Relaxed structures from a DFT study of the etch step *Cu + *Br → CuBr(g) (the Cu is an adatom, and takes Br from the terrace) on Cu(111) with 1.1 Br per nm² on its terrace

They can include metastable forms and reference structures, such as a clean host or a free molecule. Learned potentials proposed many of the starting structures, and made any amorphous part.

A slab (BrCu65), relaxed in r2SCAN+rVV10 with the first 32 atoms held:
66
Lattice="10.07 0 0 -5.035 8.7209 0 0 0 20" pbc="T T F"
Cu 0 1.454 6
Cu 2.518 1.454 6
Cu 5.035 1.454 6
Cu 7.553 1.454 6
Cu -1.259 3.634 6
Cu 1.259 3.634 6
Cu 3.776 3.634 6
Cu 6.294 3.634 6
Cu -2.517 5.814 6
Cu 0 5.814 6
Cu 2.517 5.814 6
Cu 5.035 5.814 6
Cu -3.776 7.994 6
Cu -1.259 7.994 6
Cu 1.259 7.994 6
Cu 3.776 7.994 6
Cu 1.259 0.727 8.056
Cu 3.776 0.727 8.056
Cu 6.294 0.727 8.056
Cu 8.811 0.727 8.056
Cu 0 2.907 8.056
Cu 2.517 2.907 8.056
Cu 5.035 2.907 8.056
Cu 7.552 2.907 8.056
Cu -1.259 5.087 8.056
Cu 1.259 5.087 8.056
Cu 3.776 5.087 8.056
Cu 6.294 5.087 8.056
Cu -2.518 7.267 8.056
Cu 0 7.267 8.056
Cu 2.518 7.267 8.056
Cu 5.035 7.267 8.056
Cu -0.001 0.004 10.092
Cu 2.511 0.003 10.09
Cu 5.024 0.004 10.099
Cu 7.548 0.001 10.098
Cu 1.256 2.202 10.123
Cu 3.768 2.182 10.071
Cu 6.284 2.185 10.1
Cu 8.807 2.184 10.096
Cu 0.003 4.366 10.122
Cu 2.508 4.362 10.123
Cu 5.029 4.362 10.099
Cu 7.543 4.366 10.106
Cu -1.251 6.541 10.129
Cu 1.253 6.534 10.112
Cu 3.756 6.534 10.121
Cu 6.288 6.547 10.089
Cu -0.018 1.443 12.131
Cu 2.496 1.429 12.126
Cu 5.057 1.445 12.13
Cu 7.553 1.455 12.138
Cu -1.293 3.621 12.121
Cu 3.805 3.635 12.121
Cu -2.542 5.821 12.137
Cu 5.047 5.82 12.132
Cu -3.787 7.991 12.132
Cu 1.257 8.024 12.113
Cu 3.78 8.009 12.13
Cu 1.256 3.59 12.209
Cu 6.286 3.633 12.167
Cu -0.052 5.844 12.181
Cu 2.551 5.844 12.181
Cu -1.276 8.02 12.16
Cu 3.778 2.148 13.96
Br 1.234 5.145 14.197

A slab (BrCu65), relaxed in r2SCAN+rVV10 with the first 32 atoms held:
66
Lattice="10.07 0 0 -5.035 8.7209 0 0 0 20" pbc="T T F"
Cu 0 1.454 6
Cu 2.518 1.454 6
Cu 5.035 1.454 6
Cu 7.553 1.454 6
Cu -1.259 3.634 6
Cu 1.259 3.634 6
Cu 3.776 3.634 6
Cu 6.294 3.634 6
Cu -2.517 5.814 6
Cu 0 5.814 6
Cu 2.517 5.814 6
Cu 5.035 5.814 6
Cu -3.776 7.994 6
Cu -1.259 7.994 6
Cu 1.259 7.994 6
Cu 3.776 7.994 6
Cu 1.259 0.727 8.056
Cu 3.776 0.727 8.056
Cu 6.294 0.727 8.056
Cu 8.811 0.727 8.056
Cu 0 2.907 8.056
Cu 2.517 2.907 8.056
Cu 5.035 2.907 8.056
Cu 7.552 2.907 8.056
Cu -1.259 5.087 8.056
Cu 1.259 5.087 8.056
Cu 3.776 5.087 8.056
Cu 6.294 5.087 8.056
Cu -2.518 7.267 8.056
Cu 0 7.267 8.056
Cu 2.518 7.267 8.056
Cu 5.035 7.267 8.056
Cu 2.503 0.002 10.12
Cu 5.026 0.006 10.092
Cu 10.065 0.005 10.123
Cu -1.255 2.177 10.113
Cu 1.249 2.177 10.119
Cu 3.769 2.182 10.067
Cu 6.283 2.185 10.094
Cu -0.003 4.362 10.107
Cu 2.514 4.358 10.093
Cu 5.028 4.36 10.094
Cu 7.541 4.362 10.099
Cu -1.264 6.547 10.106
Cu 1.249 6.541 10.096
Cu -3.782 6.557 10.113
Cu 3.773 6.555 10.116
Cu 2.522 8.719 10.116
Cu 5.05 1.442 12.126
Cu 2.524 1.464 12.126
Cu 7.524 1.472 12.121
Cu -1.272 3.65 12.134
Cu 3.769 3.661 12.129
Cu -2.515 5.806 12.135
Cu -0.008 5.817 12.14
Cu 2.497 5.812 12.125
Cu 5.033 5.79 12.12
Cu 1.24 7.988 12.127
Cu -0.016 1.495 12.182
Cu 1.26 3.648 12.154
Cu 6.281 3.633 12.161
Cu -3.754 7.97 12.187
Cu -1.252 7.999 12.156
Cu 3.732 7.977 12.181
Cu 3.808 2.201 13.967
Br 5.01 8.71 14.199

A slab (BrCu65), relaxed in r2SCAN+rVV10 with the first 32 atoms held:
66
Lattice="10.07 0 0 -5.035 8.7209 0 0 0 20" pbc="T T F"
Cu 0 1.454 6
Cu 2.518 1.454 6
Cu 5.035 1.454 6
Cu 7.553 1.454 6
Cu -1.259 3.634 6
Cu 1.259 3.634 6
Cu 3.776 3.634 6
Cu 6.294 3.634 6
Cu -2.517 5.814 6
Cu 0 5.814 6
Cu 2.517 5.814 6
Cu 5.035 5.814 6
Cu -3.776 7.994 6
Cu -1.259 7.994 6
Cu 1.259 7.994 6
Cu 3.776 7.994 6
Cu 1.259 0.727 8.056
Cu 3.776 0.727 8.056
Cu 6.294 0.727 8.056
Cu 8.811 0.727 8.056
Cu 0 2.907 8.056
Cu 2.517 2.907 8.056
Cu 5.035 2.907 8.056
Cu 7.552 2.907 8.056
Cu -1.259 5.087 8.056
Cu 1.259 5.087 8.056
Cu 3.776 5.087 8.056
Cu 6.294 5.087 8.056
Cu -2.518 7.267 8.056
Cu 0 7.267 8.056
Cu 2.518 7.267 8.056
Cu 5.035 7.267 8.056
Cu 2.511 0.012 10.087
Cu 5.041 -0.001 10.128
Cu -1.26 2.181 10.104
Cu 1.254 2.183 10.075
Cu 3.766 2.182 10.073
Cu 6.28 2.182 10.105
Cu 0 4.361 10.096
Cu 2.51 4.382 10.109
Cu 5.024 4.364 10.093
Cu 7.545 4.366 10.095
Cu -1.265 6.548 10.093
Cu 1.263 6.545 10.124
Cu 3.76 6.546 10.124
Cu 6.286 6.547 10.092
Cu 2.512 8.717 10.115
Cu 5.013 8.72 10.128
Cu 2.509 1.43 12.121
Cu 7.543 1.487 12.12
Cu -1.274 3.641 12.138
Cu 1.219 3.637 12.125
Cu 3.806 3.638 12.117
Cu 6.294 3.641 12.137
Cu -2.525 5.818 12.135
Cu -0.041 5.808 12.115
Cu 5.062 5.807 12.115
Cu -3.768 7.992 12.129
Cu -1.284 7.993 12.127
Cu 0.008 1.475 12.151
Cu 5.007 1.476 12.153
Cu 2.512 5.759 12.215
Cu 1.207 8.024 12.183
Cu 3.811 8.022 12.185
Cu 2.523 2.909 13.941
Br 2.506 7.322 14.19

A slab (Cu64), relaxed in r2SCAN+rVV10 with the first 32 atoms held:
64
Lattice="10.07 0 0 -5.035 8.7209 0 0 0 20" pbc="T T F"
Cu 0 1.454 6
Cu 2.518 1.454 6
Cu 5.035 1.454 6
Cu 7.553 1.454 6
Cu -1.259 3.634 6
Cu 1.259 3.634 6
Cu 3.776 3.634 6
Cu 6.294 3.634 6
Cu -2.517 5.814 6
Cu 0 5.814 6
Cu 2.517 5.814 6
Cu 5.035 5.814 6
Cu -3.776 7.994 6
Cu -1.259 7.994 6
Cu 1.259 7.994 6
Cu 3.776 7.994 6
Cu 1.259 0.727 8.056
Cu 3.776 0.727 8.056
Cu 6.294 0.727 8.056
Cu 8.811 0.727 8.056
Cu 0 2.907 8.056
Cu 2.517 2.907 8.056
Cu 5.035 2.907 8.056
Cu 7.552 2.907 8.056
Cu -1.259 5.087 8.056
Cu 1.259 5.087 8.056
Cu 3.776 5.087 8.056
Cu 6.294 5.087 8.056
Cu -2.518 7.267 8.056
Cu 0 7.267 8.056
Cu 2.518 7.267 8.056
Cu 5.035 7.267 8.056
Cu 2.51 0.005 10.1
Cu 5.027 0.005 10.1
Cu 7.544 0.005 10.101
Cu 10.062 0.005 10.1
Cu 1.251 2.185 10.1
Cu 3.768 2.185 10.1
Cu 6.286 2.185 10.1
Cu 8.803 2.185 10.1
Cu -0.008 4.365 10.101
Cu 2.509 4.365 10.101
Cu 5.027 4.365 10.101
Cu 7.544 4.365 10.101
Cu -1.267 6.545 10.1
Cu 1.251 6.545 10.101
Cu 3.768 6.545 10.101
Cu 6.286 6.545 10.1
Cu -0.01 1.459 12.137
Cu 2.508 1.459 12.137
Cu 5.025 1.459 12.137
Cu 7.543 1.459 12.137
Cu -1.269 3.639 12.137
Cu 1.249 3.639 12.137
Cu 3.766 3.639 12.137
Cu 6.284 3.639 12.137
Cu -2.527 5.82 12.137
Cu -0.01 5.819 12.137
Cu 2.508 5.82 12.137
Cu 5.025 5.82 12.137
Cu -3.786 8 12.137
Cu -1.269 8 12.137
Cu 1.249 8 12.137
Cu 3.766 8 12.137

A slab (BrCu65), relaxed in r2SCAN+rVV10 with the first 32 atoms held:
66
Lattice="10.07 0 0 -5.035 8.7209 0 0 0 20" pbc="T T F"
Cu 0 1.454 6
Cu 2.518 1.454 6
Cu 5.035 1.454 6
Cu 7.553 1.454 6
Cu -1.259 3.634 6
Cu 1.259 3.634 6
Cu 3.776 3.634 6
Cu 6.294 3.634 6
Cu -2.517 5.814 6
Cu 0 5.814 6
Cu 2.517 5.814 6
Cu 5.035 5.814 6
Cu -3.776 7.994 6
Cu -1.259 7.994 6
Cu 1.259 7.994 6
Cu 3.776 7.994 6
Cu 1.259 0.727 8.056
Cu 3.776 0.727 8.056
Cu 6.294 0.727 8.056
Cu 8.811 0.727 8.056
Cu 0 2.907 8.056
Cu 2.517 2.907 8.056
Cu 5.035 2.907 8.056
Cu 7.552 2.907 8.056
Cu -1.259 5.087 8.056
Cu 1.259 5.087 8.056
Cu 3.776 5.087 8.056
Cu 6.294 5.087 8.056
Cu -2.518 7.267 8.056
Cu 0 7.267 8.056
Cu 2.518 7.267 8.056
Cu 5.035 7.267 8.056
Cu 5.03 0 10.107
Cu 7.541 0 10.108
Cu 10.065 0.002 10.095
Cu 1.253 2.176 10.087
Cu 3.768 2.2 10.134
Cu 6.286 2.184 10.103
Cu 8.804 2.189 10.108
Cu -0.014 4.371 10.083
Cu 2.521 4.356 10.099
Cu 5.012 4.355 10.134
Cu 7.548 4.363 10.107
Cu -1.26 6.541 10.106
Cu 1.244 6.544 10.085
Cu 3.776 6.545 10.089
Cu 6.292 6.539 10.097
Cu -2.518 8.719 10.096
Cu -0.015 1.445 12.134
Cu 2.501 1.435 12.127
Cu 5.037 1.445 12.138
Cu 7.545 1.457 12.142
Cu 1.212 3.593 12.065
Cu 6.304 3.633 12.14
Cu -2.522 5.821 12.139
Cu 5.044 5.835 12.13
Cu 2.526 5.869 12.071
Cu -3.78 7.998 12.139
Cu -1.268 8 12.14
Cu 3.776 8.014 12.133
Cu -1.259 3.645 12.171
Cu -0.017 5.822 12.184
Cu 1.246 7.99 12.166
Cu 3.765 3.636 12.268
Cu 1.404 4.99 13.945
Br 3.348 3.947 14.719

A slab (BrCu65), relaxed in r2SCAN+rVV10 with the first 32 atoms held:
66
Lattice="10.07 0 0 -5.035 8.7209 0 0 0 20" pbc="T T F"
Cu 0 1.454 6
Cu 2.518 1.454 6
Cu 5.035 1.454 6
Cu 7.553 1.454 6
Cu -1.259 3.634 6
Cu 1.259 3.634 6
Cu 3.776 3.634 6
Cu 6.294 3.634 6
Cu -2.517 5.814 6
Cu 0 5.814 6
Cu 2.517 5.814 6
Cu 5.035 5.814 6
Cu -3.776 7.994 6
Cu -1.259 7.994 6
Cu 1.259 7.994 6
Cu 3.776 7.994 6
Cu 1.259 0.727 8.056
Cu 3.776 0.727 8.056
Cu 6.294 0.727 8.056
Cu 8.811 0.727 8.056
Cu 0 2.907 8.056
Cu 2.517 2.907 8.056
Cu 5.035 2.907 8.056
Cu 7.552 2.907 8.056
Cu -1.259 5.087 8.056
Cu 1.259 5.087 8.056
Cu 3.776 5.087 8.056
Cu 6.294 5.087 8.056
Cu -2.518 7.267 8.056
Cu 0 7.267 8.056
Cu 2.518 7.267 8.056
Cu 5.035 7.267 8.056
Cu 2.514 0.023 10.137
Cu 7.546 0.008 10.108
Cu 10.066 0.006 10.104
Cu 1.271 2.176 10.137
Cu 3.759 2.177 10.101
Cu 6.293 2.192 10.084
Cu 8.803 2.183 10.107
Cu -0.012 4.359 10.098
Cu 2.503 4.367 10.088
Cu 5.039 4.367 10.083
Cu 7.538 4.36 10.11
Cu -1.272 6.541 10.098
Cu 1.249 6.541 10.095
Cu 3.775 6.542 10.108
Cu 6.287 6.543 10.107
Cu -0.009 8.716 10.088
Cu 5.071 1.411 12.067
Cu -0.021 1.455 12.139
Cu -1.271 3.637 12.142
Cu 1.235 3.657 12.133
Cu 3.751 3.698 12.067
Cu -2.527 5.813 12.141
Cu -0.013 5.814 12.141
Cu 2.502 5.834 12.132
Cu -3.794 7.986 12.139
Cu -1.259 7.972 12.133
Cu 1.26 7.982 12.134
Cu 3.769 7.998 12.14
Cu 7.543 1.463 12.165
Cu 6.285 3.636 12.193
Cu 5.033 5.812 12.164
Cu 2.518 1.462 12.274
Cu 4.834 2.799 13.946
Br 2.946 1.677 14.731

A slab (BrCu65), relaxed in r2SCAN+rVV10 with the first 32 atoms held:
66
Lattice="10.07 0 0 -5.035 8.7209 0 0 0 20" pbc="T T F"
Cu 0 1.454 6
Cu 2.518 1.454 6
Cu 5.035 1.454 6
Cu 7.553 1.454 6
Cu -1.259 3.634 6
Cu 1.259 3.634 6
Cu 3.776 3.634 6
Cu 6.294 3.634 6
Cu -2.517 5.814 6
Cu 0 5.814 6
Cu 2.517 5.814 6
Cu 5.035 5.814 6
Cu -3.776 7.994 6
Cu -1.259 7.994 6
Cu 1.259 7.994 6
Cu 3.776 7.994 6
Cu 1.259 0.727 8.056
Cu 3.776 0.727 8.056
Cu 6.294 0.727 8.056
Cu 8.811 0.727 8.056
Cu 0 2.907 8.056
Cu 2.517 2.907 8.056
Cu 5.035 2.907 8.056
Cu 7.552 2.907 8.056
Cu -1.259 5.087 8.056
Cu 1.259 5.087 8.056
Cu 3.776 5.087 8.056
Cu 6.294 5.087 8.056
Cu -2.518 7.267 8.056
Cu 0 7.267 8.056
Cu 2.518 7.267 8.056
Cu 5.035 7.267 8.056
Cu 2.51 0.008 10.118
Cu 5.029 0.008 10.119
Cu 10.058 0 10.109
Cu 1.265 2.184 10.125
Cu 3.77 2.159 10.086
Cu 6.274 2.183 10.124
Cu 8.804 2.185 10.097
Cu -0.007 4.365 10.1
Cu 2.502 4.371 10.075
Cu 5.038 4.371 10.075
Cu 7.548 4.366 10.098
Cu -1.265 6.543 10.094
Cu 1.259 6.543 10.105
Cu 3.77 6.547 10.096
Cu 6.281 6.544 10.107
Cu 2.516 8.719 10.108
Cu 3.768 3.61 12
Cu -0.016 1.461 12.14
Cu 7.554 1.459 12.14
Cu -1.266 3.641 12.138
Cu 1.24 3.662 12.138
Cu 6.299 3.661 12.132
Cu -2.526 5.822 12.136
Cu -0.008 5.822 12.137
Cu -3.789 7.997 12.143
Cu -1.267 7.976 12.133
Cu 1.254 7.997 12.142
Cu 2.493 1.441 12.193
Cu 5.043 1.441 12.197
Cu 2.508 5.841 12.17
Cu 5.027 5.838 12.172
Cu 3.768 7.997 12.164
Cu 3.757 4.792 13.964
Br 3.795 2.353 14.423
